Relaxed structures: CdAuF5

Biaxial strain was applied to CdAuF5 in the (001) plane. Positive strain is tensile. Indices refer to the conventional cell of the ordered crystal (P-1). The atoms and the rest of the lattice relaxed, so that the only stress is the imposed one.

CdAuF5 (P-1), relaxed in HSE06:
{"group": "P-1", "cell": {"a": 4.204, "b": 5.29, "c": 5.903, "alpha": 92.56, "beta": 99.94, "gamma": 107.17}, "sites": [["Au", "1g", 0, 0.5, 0.5], ["Cd", "1a", 0, 0, 0], ["F", "1d", 0.5, 0, 0], ["F", "2i", 0.0995, 0.3683, 0.7924], ["F", "2i", 0.1892, 0.259, 0.3575]]}

CdAuF5 (P-1), -0.75% biaxial strain in the (001) plane, relaxed in HSE06:
{"group": "P-1", "cell": {"a": 4.172, "b": 5.248, "c": 5.933, "alpha": 92.5, "beta": 99.64, "gamma": 107.23}, "sites": [["Au", "1g", 0, 0.5, 0.5], ["Cd", "1a", 0, 0, 0], ["F", "1d", 0.5, 0, 0], ["F", "2i", 0.1038, 0.3716, 0.7921], ["F", "2i", 0.1896, 0.256, 0.3585]]}

CdAuF5 (P-1), -0.75% biaxial strain in the (001) plane, relaxed in PBEsol:
{"group": "P-1", "cell": {"a": 4.148, "b": 5.028, "c": 5.893, "alpha": 92.72, "beta": 100.15, "gamma": 107.35}, "sites": [["Au", "1g", 0, 0.5, 0.5], ["Cd", "1a", 0, 0, 0], ["F", "1d", 0.5, 0, 0], ["F", "2i", 0.1213, 0.3932, 0.8055], ["F", "2i", 0.2022, 0.2436, 0.3686]]}

CdAuF5 (P-1), -0.75% biaxial strain in the (001) plane, relaxed in r2SCAN:
{"group": "P-1", "cell": {"a": 4.154, "b": 4.902, "c": 5.944, "alpha": 93.07, "beta": 101.03, "gamma": 108.43}, "sites": [["Au", "1g", 0, 0.5, 0.5], ["Cd", "1a", 0, 0, 0], ["F", "1d", 0.5, 0, 0], ["F", "2i", 0.1241, 0.4016, 0.8071], ["F", "2i", 0.2079, 0.2403, 0.3751]]}

CdAuF5 (P-1), -1.5% biaxial strain in the (001) plane, relaxed in HSE06:
{"group": "P-1", "cell": {"a": 4.14, "b": 5.209, "c": 5.963, "alpha": 92.47, "beta": 99.29, "gamma": 107.23}, "sites": [["Au", "1g", 0, 0.5, 0.5], ["Cd", "1a", 0, 0, 0], ["F", "1d", 0.5, 0, 0], ["F", "2i", 0.1076, 0.3746, 0.7916], ["F", "2i", 0.1898, 0.2529, 0.3592]]}

CdAuF5 (P-1), -1.5% biaxial strain in the (001) plane, relaxed in PBEsol:
{"group": "P-1", "cell": {"a": 4.117, "b": 4.99, "c": 5.924, "alpha": 92.72, "beta": 99.77, "gamma": 107.35}, "sites": [["Au", "1g", 0, 0.5, 0.5], ["Cd", "1a", 0, 0, 0], ["F", "1d", 0.5, 0, 0], ["F", "2i", 0.1237, 0.3957, 0.8043], ["F", "2i", 0.2027, 0.2408, 0.3688]]}

CdAuF5 (P-1), -1.5% biaxial strain in the (001) plane, relaxed in r2SCAN:
{"group": "P-1", "cell": {"a": 4.122, "b": 4.865, "c": 5.974, "alpha": 93.08, "beta": 100.65, "gamma": 108.44}, "sites": [["Au", "1g", 0, 0.5, 0.5], ["Cd", "1a", 0, 0, 0], ["F", "1d", 0.5, 0, 0], ["F", "2i", 0.126, 0.4039, 0.8059], ["F", "2i", 0.2084, 0.2374, 0.3751]]}

CdAuF5 (P-1), -2.25% biaxial strain in the (001) plane, relaxed in HSE06:
{"group": "P-1", "cell": {"a": 4.109, "b": 5.169, "c": 5.993, "alpha": 92.46, "beta": 98.89, "gamma": 107.23}, "sites": [["Au", "1g", 0, 0.5, 0.5], ["Cd", "1a", 0, 0, 0], ["F", "1d", 0.5, 0, 0], ["F", "2i", 0.1113, 0.3776, 0.7911], ["F", "2i", 0.1898, 0.2497, 0.3598]]}

CdAuF5 (P-1), -2.25% biaxial strain in the (001) plane, relaxed in PBEsol:
{"group": "P-1", "cell": {"a": 4.085, "b": 4.952, "c": 5.952, "alpha": 92.75, "beta": 99.44, "gamma": 107.35}, "sites": [["Au", "1g", 0, 0.5, 0.5], ["Cd", "1a", 0, 0, 0], ["F", "1d", 0.5, 0, 0], ["F", "2i", 0.1256, 0.3986, 0.8036], ["F", "2i", 0.2033, 0.2376, 0.3694]]}

CdAuF5 (P-1), -2.25% biaxial strain in the (001) plane, relaxed in r2SCAN:
{"group": "P-1", "cell": {"a": 4.091, "b": 4.828, "c": 6.005, "alpha": 93.1, "beta": 100.24, "gamma": 108.44}, "sites": [["Au", "1g", 0, 0.5, 0.5], ["Cd", "1a", 0, 0, 0], ["F", "1d", 0.5, 0, 0], ["F", "2i", 0.1279, 0.4063, 0.8046], ["F", "2i", 0.2088, 0.2342, 0.3751]]}

CdAuF5 (P-1), -2.25% biaxial strain in the (001) plane, other dimensions held, relaxed in HSE06:
{"group": "P-1", "cell": {"a": 4.109, "b": 5.169, "c": 5.898, "alpha": 92.5, "beta": 99.72, "gamma": 107.23}, "sites": [["Au", "1g", 0, 0.5, 0.5], ["Cd", "1a", 0, 0, 0], ["F", "1d", 0.5, 0, 0], ["F", "2i", 0.1131, 0.3843, 0.7991], ["F", "2i", 0.1945, 0.2483, 0.3659]]}

CdAuF5 (P-1), -2.25% biaxial strain in the (001) plane, other dimensions held, relaxed in PBEsol:
{"group": "P-1", "cell": {"a": 4.085, "b": 4.952, "c": 5.857, "alpha": 92.65, "beta": 100.28, "gamma": 107.35}, "sites": [["Au", "1g", 0, 0.5, 0.5], ["Cd", "1a", 0, 0, 0], ["F", "1d", 0.5, 0, 0], ["F", "2i", 0.1297, 0.4045, 0.811], ["F", "2i", 0.2083, 0.2376, 0.3751]]}

CdAuF5 (P-1), -2.25% biaxial strain in the (001) plane, other dimensions held, relaxed in r2SCAN:
{"group": "P-1", "cell": {"a": 4.091, "b": 4.828, "c": 5.908, "alpha": 93.03, "beta": 101.18, "gamma": 108.43}, "sites": [["Au", "1g", 0, 0.5, 0.5], ["Cd", "1a", 0, 0, 0], ["F", "1d", 0.5, 0, 0], ["F", "2i", 0.1317, 0.4117, 0.812], ["F", "2i", 0.2133, 0.234, 0.3811]]}
